Relaxed structures from a DFT study of interstitial C inside the layer in free-standing monolayer 1T-HfS2

They can include metastable forms and reference structures, such as a clean host or a free molecule. Learned potentials proposed many of the starting structures, and made any amorphous part.

A slab (CHf36S72, charge -1, net moment 1 μB), relaxed in r2SCAN+rVV10:
109
Lattice="21.7999 0 0 -10.8999 18.8793 0 0 0 19" pbc="T T F"
S 9.088 13.637 7.93
S 19.982 0.869 7.95
S 1.953 1.105 8.006
S 5.501 1.067 7.999
S 9.085 1.058 7.983
S 12.668 1.067 7.999
S 16.221 1.107 8.008
S 3.672 4.223 8.018
S 7.282 4.222 7.992
S 10.887 4.222 7.989
S 14.497 4.225 8.022
S 5.454 7.369 7.997
S 9.085 7.376 7.99
S 12.717 7.369 7.999
S 3.61 10.481 8.02
S 7.264 10.522 7.991
S 10.908 10.522 7.996
S 14.561 10.48 8.021
S -5.422 13.618 8.013
S -1.815 13.607 8.03
S 1.794 13.619 8.011
S 5.426 13.646 7.998
S 12.745 13.645 8.001
S -7.218 16.793 8.009
S -3.614 16.773 8.003
S -0.015 16.773 8.008
S 3.589 16.794 8.003
S 7.201 16.861 8.009
S 10.976 16.859 8.003
S -1.815 7.273 8.109
S 1.774 7.303 8.064
S 16.395 7.305 8.067
S -3.61 10.449 8.058
S -0.02 10.449 8.052
S -0.068 4.079 8.185
S 18.236 4.084 8.183
Hf 9.086 15.719 9.256
Hf 7.299 -0.001 9.442
Hf 10.866 0 9.442
Hf 9.083 3.162 9.431
Hf 7.276 6.316 9.432
Hf 10.892 6.315 9.433
Hf 5.447 9.451 9.437
Hf 9.085 9.469 9.429
Hf 12.724 9.452 9.44
Hf -7.241 12.583 9.447
Hf 3.614 12.583 9.446
Hf 7.249 12.606 9.433
Hf 10.922 12.605 9.436
Hf -9.039 15.741 9.428
Hf -5.417 15.718 9.448
Hf 1.79 15.717 9.447
Hf 5.413 15.744 9.425
Hf 3.751 0.008 9.465
Hf 14.417 0.007 9.464
Hf 0.28 0.073 9.496
Hf 17.896 0.081 9.496
Hf 1.877 3.182 9.5
Hf 5.487 3.167 9.453
Hf 12.682 3.168 9.453
Hf 16.291 3.188 9.498
Hf 3.643 6.306 9.451
Hf 14.525 6.309 9.454
Hf -5.431 9.407 9.48
Hf -1.813 9.386 9.529
Hf 1.804 9.408 9.477
Hf -3.621 12.556 9.478
Hf -0.007 12.556 9.476
Hf -1.814 15.712 9.453
Hf -0.023 6.199 9.555
Hf 18.195 6.199 9.557
C 19.99 0.59 9.767
Hf 19.99 2.838 9.752
S 10.857 14.75 10.816
S 7.316 14.75 10.818
S 9.089 17.943 10.767
S 3.741 2.09 10.907
S 7.3 2.101 10.884
S 10.871 2.101 10.88
S 14.431 2.092 10.909
S 1.888 5.269 10.948
S 5.485 5.266 10.883
S 9.085 5.265 10.874
S 12.686 5.266 10.884
S 16.284 5.269 10.95
S 0.016 8.36 10.949
S 3.661 8.405 10.9
S 7.279 8.417 10.869
S 10.892 8.418 10.873
S 14.511 8.405 10.9
S -5.452 11.525 10.905
S -1.813 11.519 10.934
S 1.825 11.525 10.902
S 5.464 11.564 10.879
S 9.086 11.577 10.857
S 12.709 11.563 10.882
S -7.249 14.678 10.887
S -3.621 14.666 10.901
S -0.005 14.667 10.904
S 3.624 14.678 10.88
S -8.96 17.797 10.934
S -5.388 17.811 10.909
S -1.813 17.815 10.891
S 1.761 17.811 10.906
S 5.336 17.801 10.93
S -1.813 5.15 11.02
S -3.642 8.362 10.954
S 0.28 2.133 11.07
S 17.895 2.134 11.063

A slab (CHf36S72, charge -1, net moment 1 μB), relaxed in HSE06:
109
Lattice="21.8967 0 0 -10.9484 18.9631 0 0 0 19" pbc="T T F"
S 20.071 1.099 7.89
S 6.954 16.768 7.942
S 11.293 16.768 7.941
S 9.124 13.757 7.968
S 1.905 1.062 8.113
S 16.342 1.062 8.115
S 5.468 7.375 8.136
S 9.124 7.367 8.106
S 12.78 7.375 8.137
S 7.277 10.541 8.065
S 10.97 10.54 8.065
S 5.379 13.673 8.112
S 12.868 13.673 8.111
S 5.517 1.048 8.188
S 9.124 1.044 8.21
S 12.731 1.048 8.19
S -0.015 4.195 8.151
S 3.669 4.214 8.153
S 7.306 4.207 8.161
S 10.942 4.207 8.162
S 14.579 4.214 8.155
S 18.262 4.195 8.152
S -1.825 7.371 8.167
S 1.827 7.371 8.158
S 16.421 7.371 8.158
S -3.64 10.534 8.203
S -0.009 10.534 8.204
S 3.617 10.529 8.16
S 14.63 10.529 8.159
S -5.435 13.689 8.212
S -1.824 13.689 8.238
S 1.786 13.69 8.213
S -3.622 16.847 8.235
S -0.027 16.847 8.236
S -7.199 16.851 8.185
S 3.55 16.852 8.187
C 9.124 18.451 8.565
Hf 9.124 16.177 9.125
Hf 7.326 12.749 9.44
Hf 10.922 12.749 9.439
Hf 9.124 9.541 9.481
Hf -10.899 18.907 9.492
Hf 7.25 18.907 9.492
Hf 1.839 3.133 9.563
Hf 16.409 3.133 9.565
Hf -1.825 3.181 9.645
Hf 5.483 3.16 9.603
Hf 9.124 3.171 9.612
Hf 12.764 3.16 9.604
Hf 0.022 6.314 9.573
Hf 3.664 6.322 9.59
Hf 7.305 6.346 9.561
Hf 10.943 6.346 9.561
Hf 14.584 6.322 9.591
Hf 18.226 6.314 9.574
Hf -1.825 9.466 9.627
Hf 1.835 9.483 9.619
Hf 5.493 9.518 9.554
Hf 12.755 9.518 9.553
Hf 16.413 9.483 9.619
Hf 3.659 12.643 9.616
Hf 14.589 12.643 9.615
Hf -9.11 15.791 9.608
Hf 5.461 15.791 9.609
Hf -7.275 18.943 9.599
Hf 3.627 18.943 9.602
Hf -3.648 12.63 9.664
Hf -0.001 12.63 9.665
Hf -5.464 15.79 9.656
Hf -1.825 15.792 9.685
Hf 1.815 15.79 9.658
Hf -3.642 18.958 9.655
Hf -0.007 18.958 9.656
S 7.414 14.84 10.81
S 10.834 14.84 10.809
S 9.124 11.648 10.883
S -0.001 2.049 10.96
S 18.249 2.049 10.961
S 3.65 2.112 11.025
S 14.597 2.113 11.028
S -1.824 5.245 11.023
S 1.831 5.25 11.006
S 5.491 5.285 11.018
S 9.124 5.301 11.013
S 12.757 5.285 11.019
S 16.417 5.251 11.008
S -3.653 8.387 11.04
S 0.004 8.387 11.04
S 3.68 8.429 11.015
S 14.568 8.429 11.016
S 7.326 8.465 10.965
S 10.921 8.465 10.965
S 5.539 11.616 10.967
S 12.709 11.616 10.966
S -9.102 17.887 11.01
S 5.454 17.887 11.012
S 7.302 2.131 11.06
S 10.945 2.131 11.061
S -1.825 11.55 11.088
S -5.481 11.554 11.068
S 1.831 11.554 11.068
S -7.275 14.711 11.064
S -3.643 14.727 11.109
S -0.007 14.727 11.11
S 3.626 14.711 11.066
S 9.124 17.83 11.05
S -5.468 17.915 11.082
S -1.825 17.916 11.106
S 1.818 17.915 11.084

A slab (CHf36S72, charge -2), relaxed in r2SCAN+rVV10:
109
Lattice="21.7999 0 0 -10.8999 18.8793 0 0 0 19" pbc="T T F"
S 19.267 1.465 7.539
S 16.172 1.067 8.267
S 0.095 4.197 8.296
S 18.062 4.343 8.267
S 7.314 16.701 8.297
S 12.665 1.047 8.44
S 3.666 4.175 8.44
S 14.453 4.243 8.372
S 1.83 7.35 8.394
S 5.466 7.338 8.424
S -1.82 7.371 8.4
S 16.327 7.39 8.44
S -0.01 10.503 8.443
S 3.633 10.49 8.413
S 7.279 10.479 8.424
S 1.8 13.639 8.443
S 5.45 13.622 8.394
S 9.119 13.619 8.44
S 3.607 16.772 8.4
S 1.862 1.005 8.506
S 5.453 1.021 8.53
S 9.064 1.039 8.503
S 7.268 4.182 8.473
S 10.869 4.201 8.457
S 9.084 7.343 8.455
S 12.697 7.368 8.457
S -3.641 10.512 8.484
S 10.913 10.496 8.473
S 14.534 10.512 8.503
S -1.832 13.645 8.507
S 12.743 13.648 8.53
S -5.446 13.651 8.543
S -3.645 16.772 8.542
S -0.024 16.778 8.484
S 10.962 16.765 8.505
S -7.251 16.774 8.559
C 20.32 0.857 8.747
Hf 18.338 0.078 9.474
Hf 20.002 2.963 9.474
Hf 16.37 3.135 9.689
Hf -0.031 6.24 9.808
Hf 18.194 6.241 9.85
Hf 3.616 6.275 9.839
Hf 1.814 9.423 9.849
Hf 5.448 9.442 9.849
Hf 3.647 12.599 9.85
Hf 7.274 12.612 9.839
Hf 5.482 15.789 9.809
Hf 10.916 0.005 9.918
Hf 14.592 0.004 9.851
Hf 1.788 3.103 9.865
Hf 5.436 3.134 9.914
Hf 9.083 3.141 9.917
Hf 12.729 3.138 9.856
Hf 7.26 6.29 9.886
Hf 10.905 6.292 9.895
Hf 14.549 6.289 9.857
Hf -1.818 9.421 9.886
Hf 9.084 9.449 9.886
Hf 12.723 9.444 9.917
Hf 16.355 9.425 9.919
Hf 0.006 12.584 9.905
Hf 10.905 12.606 9.914
Hf 1.833 15.745 9.886
Hf 9.108 15.781 9.865
Hf 7.251 0 9.97
Hf 21.682 0.07 10.008
Hf -7.273 12.601 9.97
Hf -3.637 12.583 9.961
Hf -5.462 15.741 10.015
Hf -1.815 15.74 9.961
Hf -9.107 15.787 10.001
Hf -7.325 18.874 10.001
S 18.181 2.091 11.033
S 14.574 2.122 11.245
S -1.806 5.13 11.156
S 16.351 5.198 11.245
S 5.554 17.879 11.157
S 10.917 2.112 11.343
S -0.047 2.219 11.296
S 12.723 5.242 11.31
S 1.804 5.261 11.266
S 5.437 5.266 11.32
S 9.078 5.258 11.339
S -3.621 8.366 11.317
S 0.011 8.351 11.277
S 3.634 8.388 11.284
S 7.253 8.4 11.312
S 10.887 8.391 11.339
S 14.53 8.37 11.343
S 1.842 11.524 11.301
S 5.454 11.54 11.284
S 9.059 11.54 11.32
S 3.674 14.696 11.277
S 7.248 14.688 11.266
S 1.845 17.834 11.317
S 8.956 17.812 11.296
S 3.62 2.138 11.372
S 7.269 2.12 11.378
S -5.441 11.518 11.386
S -1.79 11.513 11.351
S 12.699 11.526 11.378
S -7.259 14.662 11.43
S -3.607 14.67 11.414
S 0.035 14.675 11.351
S 10.86 14.677 11.372
S -5.426 17.837 11.43
S -1.794 17.834 11.386
S -9.041 17.807 11.461

A slab (CHf36S72, charge -2), relaxed in HSE06:
109
Lattice="21.8967 0 0 -10.9484 18.9631 0 0 0 19" pbc="T T F"
S 19.337 1.478 7.543
S 16.24 1.068 8.266
S 0.101 4.219 8.295
S 18.143 4.366 8.266
S 7.346 16.767 8.295
S 12.719 1.05 8.447
S 3.686 4.194 8.446
S 14.515 4.262 8.375
S -1.829 7.406 8.405
S 1.84 7.384 8.401
S 5.492 7.37 8.433
S 16.399 7.424 8.446
S 3.65 10.535 8.423
S 7.312 10.522 8.433
S 5.474 13.678 8.4
S 9.159 13.674 8.445
S 3.62 16.844 8.405
S 1.876 1.009 8.509
S 5.478 1.025 8.54
S 9.104 1.043 8.513
S 7.301 4.201 8.482
S 10.916 4.219 8.465
S 9.124 7.374 8.465
S 12.752 7.4 8.464
S -0.01 10.549 8.452
S 10.961 10.54 8.482
S -3.657 10.559 8.492
S 14.598 10.558 8.512
S -1.84 13.705 8.516
S 1.808 13.698 8.452
S 12.8 13.707 8.539
S 11.012 16.834 8.509
S -0.025 16.852 8.493
S -5.471 13.711 8.552
S -7.283 16.847 8.568
S -3.661 16.846 8.552
C 20.405 0.862 8.732
Hf 18.423 0.081 9.465
Hf 20.09 2.968 9.464
Hf 16.446 3.147 9.68
Hf -0.032 6.264 9.807
Hf 3.632 6.302 9.843
Hf 18.275 6.266 9.85
Hf 7.307 12.667 9.842
Hf 5.508 15.859 9.806
Hf 10.966 0.004 9.923
Hf 14.659 0.004 9.85
Hf 1.796 3.116 9.862
Hf 5.46 3.147 9.919
Hf 9.123 3.154 9.923
Hf 12.786 3.151 9.859
Hf 7.292 6.317 9.893
Hf 10.953 6.318 9.901
Hf 14.613 6.315 9.859
Hf -1.826 9.461 9.891
Hf 1.822 9.463 9.854
Hf 5.472 9.483 9.856
Hf 9.124 9.49 9.892
Hf 12.779 9.485 9.922
Hf 16.428 9.465 9.922
Hf 0.007 12.638 9.91
Hf 3.665 12.654 9.854
Hf 10.953 12.661 9.919
Hf 1.842 15.814 9.891
Hf 9.148 15.85 9.862
Hf 7.283 -0.001 9.976
Hf 21.764 0.077 9.994
Hf -3.653 12.637 9.966
Hf -7.305 12.657 9.975
Hf -5.486 15.81 10.021
Hf -1.822 15.808 9.966
Hf -9.15 15.859 10.005
Hf -7.36 18.958 10.005
S 18.261 2.099 11.022
S -1.814 5.149 11.146
S 5.583 17.959 11.146
S 14.643 2.132 11.239
S 16.423 5.217 11.239
S 10.967 2.121 11.344
S -0.052 2.232 11.284
S 1.811 5.282 11.263
S 5.46 5.289 11.322
S 9.119 5.28 11.342
S 12.781 5.263 11.31
S -3.637 8.402 11.317
S 0.011 8.386 11.276
S 3.65 8.424 11.286
S 7.286 8.436 11.316
S 10.936 8.426 11.341
S 14.595 8.406 11.343
S 1.85 11.574 11.302
S 5.478 11.591 11.286
S 9.098 11.59 11.321
S 3.692 14.761 11.275
S 7.28 14.754 11.263
S 1.854 17.912 11.317
S 8.99 17.892 11.284
S 3.634 2.148 11.371
S 7.301 2.129 11.38
S -5.465 11.568 11.387
S -1.798 11.564 11.353
S 12.755 11.575 11.379
S -7.292 14.726 11.431
S -3.623 14.734 11.416
S 0.035 14.739 11.353
S 10.905 14.742 11.37
S -5.451 17.915 11.432
S -1.802 17.913 11.388
S -9.085 17.888 11.457

A slab (CHf36S72), relaxed in r2SCAN+rVV10:
109
Lattice="21.7999 0 0 -10.8999 18.8793 0 0 0 19" pbc="T T F"
S 19.266 0.98 7.519
S 16.253 1.087 8.409
S 7.283 16.647 8.412
S 9.069 1.046 8.539
S 12.701 1.042 8.509
S 0.018 4.181 8.519
S 3.638 4.188 8.541
S 7.265 4.189 8.537
S 10.895 4.193 8.521
S 14.523 4.206 8.489
S 18.217 4.19 8.491
S -1.802 7.347 8.489
S 1.839 7.343 8.503
S 5.458 7.332 8.522
S 9.087 7.334 8.524
S 12.716 7.343 8.518
S 16.347 7.348 8.496
S -3.639 10.497 8.51
S 0.003 10.492 8.503
S 3.637 10.479 8.504
S 7.272 10.473 8.509
S 10.905 10.483 8.519
S 14.53 10.498 8.52
S -1.825 13.644 8.519
S 1.811 13.63 8.502
S 5.446 13.611 8.491
S 9.093 13.621 8.51
S -5.461 13.651 8.529
S 12.709 13.658 8.526
S -7.284 16.805 8.547
S -3.648 16.79 8.541
S -0.015 16.783 8.517
S 3.624 16.768 8.484
S 10.879 16.865 8.549
S 1.782 1.045 8.583
S 5.435 1.047 8.559
C 20.144 1.089 8.875
Hf 7.354 18.838 9.625
Hf 12.727 3.131 9.935
Hf 16.362 3.135 9.897
Hf -3.639 6.302 9.898
Hf 0.028 6.307 9.917
Hf 14.531 6.283 9.945
Hf -5.452 9.447 9.949
Hf -1.813 9.446 9.934
Hf 1.823 9.449 9.945
Hf 5.456 9.44 9.949
Hf -0.001 12.591 9.944
Hf 3.638 12.586 9.934
Hf 7.264 12.585 9.933
Hf 1.815 15.734 9.933
Hf 5.445 15.733 9.93
Hf 3.671 18.86 9.935
Hf 3.604 0.014 9.999
Hf 7.261 0.001 9.988
Hf 10.911 0 9.957
Hf 1.834 3.149 9.981
Hf 5.459 3.144 9.983
Hf 9.091 3.141 9.969
Hf -1.768 3.179 10.007
Hf 3.647 6.296 9.967
Hf 7.275 6.291 9.967
Hf 10.906 6.287 9.96
Hf 9.086 9.437 9.956
Hf 12.717 9.438 9.96
Hf -3.637 12.595 9.953
Hf 10.893 12.583 9.953
Hf 14.525 12.597 9.96
Hf -5.463 15.746 9.979
Hf -1.822 15.739 9.968
Hf 9.085 15.727 9.965
Hf 12.695 15.755 9.964
Hf 21.724 0.044 10.077
S 18.18 2.01 11.233
S 16.373 5.226 11.347
S 5.531 17.85 11.27
S 3.634 2.112 11.431
S 7.273 2.102 11.42
S 10.917 2.097 11.395
S 14.563 2.093 11.359
S 9.092 5.244 11.403
S 12.731 5.234 11.384
S -1.8 5.252 11.375
S 1.814 5.267 11.394
S 5.454 5.252 11.409
S -3.625 8.374 11.366
S -0.001 8.388 11.37
S 3.633 8.399 11.389
S 7.268 8.394 11.395
S 10.904 8.388 11.395
S 14.543 8.384 11.383
S -5.453 11.538 11.39
S -1.818 11.533 11.38
S 1.816 11.537 11.378
S 5.448 11.536 11.378
S 9.078 11.535 11.386
S 12.715 11.537 11.393
S -7.289 14.696 11.402
S -3.639 14.682 11.401
S 0.006 14.682 11.384
S 3.637 14.682 11.367
S 7.249 14.669 11.375
S 10.89 14.68 11.394
S -9.114 17.835 11.446
S -5.463 17.832 11.423
S -1.812 17.829 11.406
S 1.834 17.826 11.374
S 8.979 17.799 11.371
S 0.004 2.148 11.481

A slab (CHf36S72), relaxed in HSE06:
109
Lattice="21.8967 0 0 -10.9484 18.9631 0 0 0 19" pbc="T T F"
S 19.336 1.014 7.524
S 16.317 1.092 8.416
S 7.32 16.711 8.409
S 12.756 1.048 8.523
S 0.025 4.204 8.524
S 10.943 4.21 8.539
S 14.586 4.224 8.503
S 18.296 4.214 8.495
S -1.81 7.382 8.5
S 1.851 7.376 8.514
S 5.484 7.363 8.537
S 9.129 7.365 8.54
S 12.773 7.374 8.534
S 16.417 7.382 8.509
S -3.655 10.545 8.523
S 0.005 10.539 8.515
S 3.654 10.524 8.515
S 7.306 10.516 8.52
S 10.954 10.528 8.533
S 14.594 10.544 8.534
S -5.484 13.713 8.546
S -1.834 13.705 8.532
S 1.818 13.691 8.512
S 5.471 13.667 8.497
S 9.137 13.678 8.52
S 12.767 13.72 8.543
S 3.638 16.842 8.492
S -0.016 16.858 8.53
S 1.792 1.047 8.603
S 5.458 1.05 8.578
S 9.109 1.05 8.556
S 3.657 4.206 8.556
S 7.298 4.206 8.555
S -7.315 16.879 8.567
S -3.665 16.864 8.557
S 10.929 16.937 8.564
C 20.229 1.062 8.862
Hf 7.386 18.915 9.609
Hf 12.785 3.143 9.948
Hf 16.437 3.145 9.902
Hf -3.657 6.335 9.906
Hf 0.033 6.343 9.923
Hf -1.822 9.489 9.941
Hf 3.656 12.643 9.939
Hf 7.298 12.639 9.938
Hf 1.823 15.803 9.94
Hf 5.47 15.802 9.928
Hf 3.687 18.943 9.943
Hf 3.617 0.012 10.018
Hf 7.293 -0.001 10.002
Hf 10.96 0 9.969
Hf -1.771 3.214 10.002
Hf 1.845 3.161 9.99
Hf 5.485 3.156 9.996
Hf 9.132 3.153 9.983
Hf 3.665 6.323 9.979
Hf 7.308 6.318 9.979
Hf 10.955 6.314 9.973
Hf 14.597 6.308 9.957
Hf -5.477 9.49 9.959
Hf 1.833 9.494 9.953
Hf 5.481 9.481 9.957
Hf 9.128 9.478 9.968
Hf 12.775 9.479 9.972
Hf -0.001 12.648 9.952
Hf 10.944 12.637 9.962
Hf -3.654 12.651 9.964
Hf 14.589 12.653 9.971
Hf -5.487 15.815 9.995
Hf -1.83 15.809 9.979
Hf 9.127 15.794 9.97
Hf 12.753 15.827 9.982
Hf 21.811 0.042 10.09
S 18.276 2.013 11.215
S 5.562 17.928 11.26
S 3.647 2.123 11.443
S 7.306 2.111 11.43
S 10.966 2.105 11.405
S 14.632 2.102 11.365
S 16.449 5.247 11.351
S -1.807 5.275 11.375
S 1.82 5.291 11.398
S 5.479 5.275 11.418
S 9.133 5.267 11.412
S 12.789 5.256 11.393
S -3.639 8.411 11.37
S 0 8.426 11.374
S 3.65 8.437 11.394
S 7.3 8.431 11.402
S 10.953 8.425 11.403
S 14.609 8.42 11.391
S -5.476 11.588 11.397
S -1.824 11.584 11.385
S 1.826 11.589 11.382
S 5.473 11.588 11.38
S 9.118 11.586 11.391
S 12.772 11.588 11.401
S -3.653 14.745 11.41
S 0.008 14.747 11.39
S 3.656 14.747 11.366
S 7.279 14.734 11.373
S 10.936 14.744 11.4
S -7.321 14.758 11.412
S -5.484 17.91 11.435
S -1.819 17.907 11.415
S 1.843 17.904 11.379
S 9.01 17.875 11.372
S -0.006 2.16 11.476
S -9.157 17.914 11.456

A slab (CHf36S72, charge +2), relaxed in HSE06:
109
Lattice="21.8967 0 0 -10.9484 18.9631 0 0 0 19" pbc="T T F"
S 20.098 0.753 7.833
S 16.403 7.352 7.819
S -3.666 10.54 7.792
S 0.01 10.532 7.832
S 14.556 10.551 7.817
S -1.835 13.729 7.83
S -5.51 13.759 7.847
S 10.687 17.052 7.831
S 12.763 1.057 7.929
S 10.924 4.208 7.943
S 14.609 4.179 7.912
S -1.801 7.335 7.85
S 1.847 7.335 7.932
S 9.094 7.379 7.941
S 12.745 7.373 7.878
S 3.65 10.529 7.901
S 7.282 10.547 7.926
S 10.91 10.584 7.909
S 1.822 13.71 7.875
S 5.458 13.707 7.937
S 12.715 13.824 7.949
S -3.685 16.919 7.931
S -0.018 16.884 7.901
S 3.638 16.86 7.938
S 16.468 1.009 7.995
S 9.087 1.074 7.977
S 18.316 4.123 7.953
S 7.25 4.2 8.035
S 5.459 7.355 7.975
S 9.094 13.78 7.992
S 5.402 1.074 8.122
S 0.036 4.109 8.087
S 3.617 4.164 8.122
S 7.256 16.848 8.072
S -7.385 16.964 8.084
S 1.698 0.996 8.458
C 10.24 18.569 8.473
Hf 18.213 6.352 9.248
Hf -1.841 9.494 9.227
Hf 16.408 9.489 9.228
Hf -3.66 12.645 9.225
Hf 14.594 12.62 9.244
Hf 10.941 6.332 9.348
Hf 14.579 6.325 9.298
Hf 0.011 6.368 9.343
Hf 1.808 9.498 9.31
Hf 12.754 9.486 9.296
Hf -0.028 12.642 9.261
Hf 3.606 12.629 9.331
Hf -5.441 15.812 9.339
Hf -1.832 15.803 9.309
Hf 1.778 15.795 9.332
Hf 7.319 0.017 9.448
Hf 10.925 0.008 9.371
Hf 14.528 0.005 9.367
Hf 9.128 3.18 9.424
Hf 12.76 3.175 9.364
Hf 16.401 3.16 9.381
Hf 7.304 6.338 9.419
Hf 3.66 6.352 9.449
Hf 5.456 9.48 9.369
Hf 9.116 9.486 9.361
Hf 7.254 12.602 9.364
Hf 10.924 12.647 9.377
Hf 5.378 15.762 9.396
Hf -1.831 3.286 9.532
Hf 8.982 15.738 9.546
Hf -9.032 15.758 9.528
Hf 7.16 18.896 9.549
Hf 5.501 3.191 9.565
Hf 3.732 0.021 9.655
Hf 1.871 3.244 9.656
Hf 0.232 0.148 10.332
S 16.429 5.299 10.733
S -3.669 8.443 10.667
S -0.05 8.466 10.73
S 14.608 8.451 10.695
S -5.486 11.589 10.665
S -1.862 11.583 10.672
S 1.769 11.591 10.739
S 12.79 11.602 10.729
S -3.656 14.711 10.728
S -0.04 14.723 10.738
S 10.967 2.106 10.815
S 14.59 2.11 10.801
S 18.253 2.094 10.837
S 9.147 5.298 10.829
S 12.788 5.291 10.767
S -1.873 5.357 10.81
S 3.615 8.485 10.809
S 7.295 8.467 10.812
S 10.963 8.454 10.765
S 5.436 11.598 10.792
S 9.11 11.603 10.797
S -7.26 14.686 10.807
S 3.574 14.72 10.802
S 10.927 14.782 10.833
S -1.806 17.874 10.809
S 1.8 17.894 10.794
S 7.348 2.103 10.909
S 5.483 5.335 10.907
S 1.791 5.401 10.921
S 7.209 14.706 10.881
S -5.388 17.836 10.92
S 5.379 17.876 10.883
S 9.074 17.895 10.981
S 3.696 2.149 11.061
S -0.068 2.391 11.208
S -8.924 17.73 11.207

A slab (CHf36S72, charge +1, net moment 1 μB), relaxed in HSE06:
109
Lattice="21.8967 0 0 -10.9484 18.9631 0 0 0 19" pbc="T T F"
S 9.125 13.703 7.942
S 20.072 0.866 7.985
S 1.945 1.092 8.035
S 5.523 1.078 8.001
S 9.122 1.075 7.983
S 12.723 1.078 7.992
S 16.303 1.093 8.024
S 3.687 4.236 8.04
S 7.312 4.244 8.01
S 10.934 4.245 8.006
S 14.561 4.237 8.032
S 5.479 7.398 8.016
S 9.123 7.409 8.007
S 12.769 7.4 8.012
S -3.628 10.485 8.046
S -0.02 10.485 8.045
S 3.631 10.52 8.019
S 14.617 10.522 8.02
S 7.298 10.57 8.009
S 10.95 10.571 8.01
S -5.454 13.671 7.998
S -1.825 13.659 8.001
S 1.805 13.67 7.994
S 5.461 13.701 7.994
S 12.788 13.703 7.999
S -7.258 16.879 8.014
S -3.635 16.855 7.989
S -0.017 16.854 7.985
S 3.609 16.877 8.005
S 7.236 16.974 8.049
S -1.823 7.296 8.116
S 1.784 7.328 8.075
S 16.465 7.33 8.072
S 11.014 16.977 8.057
S -0.057 4.1 8.196
S 18.308 4.1 8.192
Hf 9.124 15.764 9.262
Hf 7.35 0.003 9.43
Hf 10.898 0.003 9.425
Hf 9.124 3.193 9.445
Hf 7.309 6.35 9.449
Hf 10.939 6.35 9.446
Hf 5.47 9.491 9.445
Hf 9.124 9.504 9.441
Hf 12.778 9.491 9.444
Hf -7.267 12.621 9.435
Hf -0.012 12.603 9.448
Hf 3.618 12.621 9.431
Hf 7.28 12.647 9.447
Hf 10.969 12.647 9.449
Hf -9.066 15.774 9.413
Hf -5.437 15.774 9.413
Hf -1.824 15.77 9.412
Hf 1.788 15.774 9.406
Hf 5.417 15.774 9.404
Hf 3.826 0.016 9.475
Hf 14.422 0.016 9.463
Hf 1.893 3.229 9.52
Hf 5.517 3.2 9.476
Hf 12.731 3.2 9.468
Hf 16.355 3.229 9.51
Hf 3.663 6.347 9.461
Hf 14.586 6.347 9.455
Hf -1.824 9.427 9.518
Hf 1.806 9.444 9.47
Hf 16.442 9.444 9.47
Hf -3.637 12.603 9.45
Hf 0.392 0.051 9.567
Hf 17.856 0.05 9.556
Hf -0.031 6.236 9.567
Hf 18.279 6.236 9.564
C 20.073 0.63 9.73
Hf 20.073 2.87 9.734
S 9.122 18.126 10.744
S 7.343 14.83 10.809
S 10.902 14.829 10.812
S 3.755 2.1 10.91
S 7.334 2.103 10.877
S 10.917 2.102 10.873
S 14.494 2.099 10.899
S 5.505 5.295 10.896
S 9.125 5.291 10.881
S 12.744 5.293 10.89
S -3.66 8.405 10.943
S 0.011 8.406 10.944
S 3.67 8.447 10.898
S 14.578 8.445 10.895
S 7.307 8.461 10.878
S 10.942 8.46 10.877
S -5.473 11.583 10.885
S -1.824 11.577 10.903
S 1.825 11.584 10.884
S 5.477 11.623 10.872
S 9.123 11.636 10.865
S 12.77 11.621 10.874
S -7.276 14.746 10.862
S -3.637 14.734 10.864
S -0.009 14.735 10.86
S 3.628 14.747 10.855
S -5.399 17.881 10.89
S -1.822 17.888 10.867
S 1.753 17.881 10.881
S -1.825 5.173 11.019
S 1.891 5.291 10.956
S 16.357 5.288 10.95
S -8.964 17.862 10.966
S 5.315 17.862 10.955
S 0.268 2.122 11.058
S 17.978 2.12 11.051
